Relaxed structures from a DFT study of EtNH2 adsorbed on hydroxylated monoclinic ZrO2(-111), with 4.5 bridging OH per nm²

They can include metastable forms and reference structures, such as a clean host or a free molecule. Learned potentials proposed many of the starting structures, and made any amorphous part.

A slab (C2H19NO78Zr36), relaxed in r2SCAN+rVV10 with the first 45 atoms held:
136
Lattice="11.9703 0 0 -4.9808 11.1149 0 0 0 31" pbc="T T F"
H 0.136 2.003 5.001
H 6.455 5.707 5.001
H 0.808 9.414 5
H 7.439 2.711 5.131
H 1.79 6.416 5.131
H -3.862 10.115 5.135
O -0.314 2.757 5.399
O 6.005 6.461 5.4
O 0.357 10.167 5.4
O 7.946 3.331 5.665
O 2.297 7.037 5.664
O -3.355 10.739 5.665
O 10.665 0.424 6.316
O 5.014 4.129 6.315
O -0.636 7.834 6.316
O 4.149 0.677 6.63
O 8.146 0.699 6.563
Zr 9.684 2.355 6.648
O -1.501 4.382 6.631
O 2.496 4.404 6.561
Zr 4.033 6.059 6.648
O -3.155 8.109 6.562
O 4.819 8.087 6.63
Zr -1.617 9.764 6.647
Zr 3.741 2.632 7.046
Zr -1.91 6.337 7.046
Zr 4.411 10.042 7.046
Zr 6.226 0.108 7.101
Zr 0.575 3.813 7.1
Zr 6.894 7.518 7.101
O 1.75 2.014 7.175
O 8.07 5.719 7.178
O 2.42 9.424 7.178
Zr 0.501 0.4 7.405
Zr 6.821 4.106 7.405
Zr 1.17 7.811 7.405
O 5.89 2.14 7.743
O 0.24 5.845 7.743
O 6.559 9.55 7.743
O -0.659 2.231 8.026
O 5.661 5.936 8.027
O 0.011 9.641 8.027
O 8.57 3.07 8.241
O 2.919 6.775 8.241
O -2.731 10.48 8.24
O 3.799 3.011 8.989
O -1.851 6.721 8.986
O 4.464 10.428 8.993
O 6.694 0.196 9.327
O 1.037 3.9 9.314
O 7.35 7.61 9.32
O 0.243 0.318 9.545
O 6.56 4.016 9.546
O 0.913 7.726 9.547
Zr 5.568 2.026 9.845
Zr -0.087 5.735 9.843
Zr 6.215 9.453 9.866
O 4.249 0.464 10.007
O -1.405 4.172 10.003
O 4.91 7.871 10.011
Zr -0.283 2.341 10.166
Zr 6.036 6.048 10.162
Zr 0.392 9.754 10.169
Zr 8.62 3.56 10.255
Zr 2.967 7.258 10.262
Zr -2.679 10.965 10.255
O 9.744 1.734 10.423
O 4.091 5.428 10.418
O -1.556 9.137 10.418
Zr 8.45 0.149 10.614
Zr 2.776 3.863 10.582
Zr -2.878 7.571 10.575
O 1.78 1.875 10.879
O 8.091 5.587 10.871
O 2.446 9.283 10.894
O 7.309 1.993 11.122
O 1.648 5.694 11.112
O -3.993 9.408 11.109
O 4.538 2.873 11.443
O -1.112 6.583 11.44
O 5.209 10.287 11.467
O -0.209 2.863 12.186
O 6.09 6.54 12.191
O 0.439 10.244 12.198
O 8.986 3.696 12.386
O 3.334 7.35 12.396
O -2.299 11.078 12.391
O 8.085 0.043 12.729
O 2.446 3.751 12.692
O -3.206 7.46 12.678
Zr 1.527 1.775 13.006
Zr 7.839 5.495 13.013
Zr 2.194 9.184 13.024
O 0.266 0.183 13.222
Zr 7.755 2.098 13.31
O 6.581 3.889 13.251
Zr 2.112 5.784 13.329
O 0.932 7.585 13.269
Zr -3.549 9.494 13.306
Zr 4.594 3.257 13.38
Zr -1.055 6.972 13.376
Zr 5.258 10.689 13.482
O 9.823 1.574 13.716
Zr -1.36 3.569 13.753
O 4.187 5.216 13.8
Zr 4.969 7.237 13.778
O -1.474 8.928 13.801
Zr -0.687 10.947 13.784
O 5.835 1.496 13.878
O 0.187 5.189 13.87
O 6.53 8.876 13.862
O 3.311 1.76 14.124
O -2.334 5.483 14.118
O 3.987 9.139 14.109
O 0.353 2.526 14.785
O 6.71 6.262 14.767
O 1.059 9.976 14.772
O 8.643 3.142 15.034
O 2.983 6.825 15.041
O -2.671 10.553 15.034
H 7.226 6.919 15.247
H 0.865 3.159 15.301
H 1.559 10.647 15.25
H 1.905 0.231 15.403
H 8.186 3.893 15.432
H 2.515 7.575 15.427
H 11.453 0.793 15.621
N 5.867 11.103 15.799
H 6.459 10.351 16.139
H 9.222 1.142 16.385
H 3.552 9.816 16.395
C 9.849 0.362 16.824
C 4.044 10.278 17.252
H 10.344 0.806 17.696
H 4.672 9.515 17.72
H 3.288 10.576 17.98

A slab (C2H19NO78Zr36), relaxed in r2SCAN+rVV10 with the first 45 atoms held:
136
Lattice="11.9703 0 0 -4.9808 11.1149 0 0 0 31" pbc="T T F"
H 0.136 2.003 5.001
H 6.455 5.707 5.001
H 0.808 9.414 5
H 7.439 2.711 5.131
H 1.79 6.416 5.131
H -3.862 10.115 5.135
O -0.314 2.757 5.399
O 6.005 6.461 5.4
O 0.357 10.167 5.4
O 7.946 3.331 5.665
O 2.297 7.037 5.664
O -3.355 10.739 5.665
O 10.665 0.424 6.316
O 5.014 4.129 6.315
O -0.636 7.834 6.316
O 4.149 0.677 6.63
O 8.146 0.699 6.563
Zr 9.684 2.355 6.648
O -1.501 4.382 6.631
O 2.496 4.404 6.561
Zr 4.033 6.059 6.648
O -3.155 8.109 6.562
O 4.819 8.087 6.63
Zr -1.617 9.764 6.647
Zr 3.741 2.632 7.046
Zr -1.91 6.337 7.046
Zr 4.411 10.042 7.046
Zr 6.226 0.108 7.101
Zr 0.575 3.813 7.1
Zr 6.894 7.518 7.101
O 1.75 2.014 7.175
O 8.07 5.719 7.178
O 2.42 9.424 7.178
Zr 0.501 0.4 7.405
Zr 6.821 4.106 7.405
Zr 1.17 7.811 7.405
O 5.89 2.14 7.743
O 0.24 5.845 7.743
O 6.559 9.55 7.743
O -0.659 2.231 8.026
O 5.661 5.936 8.027
O 0.011 9.641 8.027
O 8.57 3.07 8.241
O 2.919 6.775 8.241
O -2.731 10.48 8.24
O 3.793 3.018 8.993
O -1.851 6.715 8.989
O 4.471 10.427 8.985
O 6.68 0.2 9.319
O 1.043 3.901 9.327
O 7.357 7.605 9.315
O 0.244 0.317 9.546
O 6.562 4.023 9.545
O 0.909 7.72 9.546
Zr -0.082 5.731 9.845
Zr 6.234 9.439 9.844
Zr 5.545 2.042 9.864
O 4.24 0.461 10.009
O -1.401 4.169 10.008
O 4.914 7.876 10.002
Zr -0.278 2.344 10.17
Zr 6.037 6.046 10.167
Zr 0.386 9.752 10.162
Zr 8.622 3.558 10.255
Zr 2.969 7.263 10.256
Zr -2.682 10.964 10.263
O 9.746 1.727 10.42
O 4.094 5.437 10.424
O -1.56 9.133 10.418
Zr 8.423 0.161 10.572
Zr 2.798 3.854 10.615
Zr -2.874 7.568 10.584
O 1.776 1.873 10.897
O 8.098 5.58 10.881
O 2.442 9.291 10.869
O 7.308 1.999 11.105
O 1.658 5.697 11.126
O -4.001 9.401 11.112
O -1.112 6.579 11.444
O 5.208 10.287 11.438
O 4.537 2.872 11.466
O -0.23 2.837 12.2
O 6.109 6.568 12.186
O 0.441 10.239 12.189
O 8.999 3.669 12.391
O 3.335 7.399 12.385
O -2.311 11.062 12.397
O 8.095 0.049 12.671
O 2.437 3.748 12.732
O -3.205 7.456 12.693
Zr 1.527 1.777 13.03
Zr 7.84 5.482 13.01
Zr 2.19 9.199 13.011
O 6.582 3.887 13.22
O 0.264 0.176 13.259
Zr 7.752 2.082 13.295
Zr 2.106 5.804 13.318
O 0.931 7.592 13.257
Zr -3.537 9.491 13.328
Zr -1.057 6.961 13.382
Zr 5.266 10.68 13.372
Zr 4.589 3.283 13.477
O 4.175 5.278 13.726
O 5.861 1.456 13.847
O 9.819 1.519 13.801
Zr -1.358 3.538 13.781
Zr 4.961 7.276 13.757
O -1.463 8.922 13.8
Zr -0.68 10.945 13.777
O 0.184 5.199 13.878
O 6.51 8.899 13.873
O 3.318 1.735 14.127
O -2.342 5.464 14.125
O 3.988 9.193 14.114
O 0.363 2.546 14.771
O 6.67 6.243 14.787
O 1.062 9.967 14.767
O 8.608 3.146 15.035
O 3.006 6.868 15.032
O -2.667 10.533 15.041
H 1.58 10.627 15.241
H 0.855 3.179 15.304
H 7.185 6.89 15.281
H 1.85 0.172 15.423
H 8.213 3.952 15.387
H 2.554 7.626 15.42
N 5.238 3.557 15.807
H 2.571 3.83 15.831
H 6.096 3.019 15.884
H 5.502 4.541 15.859
H 4.092 2.126 16.786
C 3.04 4.001 16.804
C 4.315 3.19 16.896
H 3.233 5.072 16.875
H 2.336 3.71 17.584
H 4.781 3.333 17.878

A slab (C2H19NO78Zr36), relaxed in r2SCAN+rVV10 with the first 45 atoms held:
136
Lattice="11.9703 0 0 -4.9808 11.1149 0 0 0 31" pbc="T T F"
H 0.136 2.003 5.001
H 6.455 5.707 5.001
H 0.808 9.414 5
H 7.439 2.711 5.131
H 1.79 6.416 5.131
H -3.862 10.115 5.135
O -0.314 2.757 5.399
O 6.005 6.461 5.4
O 0.357 10.167 5.4
O 7.946 3.331 5.665
O 2.297 7.037 5.664
O -3.355 10.739 5.665
O 10.665 0.424 6.316
O 5.014 4.129 6.315
O -0.636 7.834 6.316
O 4.149 0.677 6.63
O 8.146 0.699 6.563
Zr 9.684 2.355 6.648
O -1.501 4.382 6.631
O 2.496 4.404 6.561
Zr 4.033 6.059 6.648
O -3.155 8.109 6.562
O 4.819 8.087 6.63
Zr -1.617 9.764 6.647
Zr 3.741 2.632 7.046
Zr -1.91 6.337 7.046
Zr 4.411 10.042 7.046
Zr 6.226 0.108 7.101
Zr 0.575 3.813 7.1
Zr 6.894 7.518 7.101
O 1.75 2.014 7.175
O 8.07 5.719 7.178
O 2.42 9.424 7.178
Zr 0.501 0.4 7.405
Zr 6.821 4.106 7.405
Zr 1.17 7.811 7.405
O 5.89 2.14 7.743
O 0.24 5.845 7.743
O 6.559 9.55 7.743
O -0.659 2.231 8.026
O 5.661 5.936 8.027
O 0.011 9.641 8.027
O 8.57 3.07 8.241
O 2.919 6.775 8.241
O -2.731 10.48 8.24
O 3.796 3.013 8.987
O -1.855 6.719 8.988
O 4.468 10.423 8.99
O 6.687 0.198 9.318
O 1.033 3.898 9.315
O 7.354 7.607 9.319
O 0.242 0.316 9.546
O 6.562 4.019 9.546
O 0.91 7.724 9.546
Zr 5.562 2.03 9.844
Zr -0.09 5.735 9.843
Zr 6.23 9.442 9.848
O 4.246 0.465 10.009
O -1.406 4.168 10.014
O 4.915 7.875 10.014
Zr -0.282 2.339 10.168
Zr 6.035 6.045 10.167
Zr 0.388 9.751 10.168
Zr 8.619 3.555 10.263
Zr 2.967 7.262 10.264
Zr -2.68 10.967 10.264
O 9.742 1.727 10.42
O 4.091 5.43 10.416
O -1.558 9.136 10.42
Zr 8.427 0.158 10.588
Zr 2.773 3.865 10.583
Zr -2.877 7.572 10.586
O 1.778 1.875 10.886
O 8.097 5.58 10.884
O 2.446 9.286 10.883
O 7.301 1.994 11.12
O 1.648 5.695 11.109
O -3.998 9.408 11.114
O 4.54 2.887 11.437
O -1.113 6.586 11.439
O 5.217 10.299 11.447
O -0.22 2.84 12.194
O 6.094 6.538 12.193
O 0.439 10.249 12.189
O 8.988 3.659 12.401
O 3.34 7.349 12.39
O -2.303 11.074 12.401
O 8.101 0.051 12.688
O 2.447 3.754 12.69
O -3.204 7.465 12.691
Zr 1.533 1.778 13.026
Zr 7.846 5.487 13.02
Zr 2.188 9.193 13.028
O 0.269 0.184 13.267
Zr 7.764 2.074 13.331
O 6.594 3.885 13.28
Zr 2.116 5.79 13.326
O 0.936 7.584 13.251
Zr -3.53 9.502 13.333
Zr 4.599 3.261 13.375
Zr -1.051 6.97 13.377
Zr 5.268 10.676 13.391
O 5.828 1.504 13.84
O 9.838 1.531 13.796
Zr -1.342 3.55 13.774
O 4.188 5.221 13.806
Zr 4.968 7.24 13.778
O -1.455 8.926 13.805
Zr -0.658 10.95 13.795
O 0.192 5.197 13.869
O 6.519 8.907 13.878
O 3.324 1.767 14.126
O -2.326 5.472 14.112
O 3.999 9.152 14.084
O 1.104 10.012 14.741
O 0.388 2.566 14.771
O 6.718 6.277 14.765
O 2.99 6.848 15.033
O -2.646 10.55 15.04
O 8.669 3.168 15.058
H 7.224 6.942 15.245
H 1.71 10.636 15.208
H 0.901 3.208 15.274
H 1.881 0.192 15.428
H 8.232 3.949 15.418
H 2.53 7.605 15.416
H 5.045 10.141 15.983
H 8.206 1.555 16.092
N 7.765 0.662 16.327
H 10.435 0.718 16.403
H 6.881 0.91 16.763
C 5.043 10.892 16.779
C 3.633 11.082 17.311
H 3.183 10.11 17.53
H 5.706 10.521 17.562
H 8.66 0.521 18.258
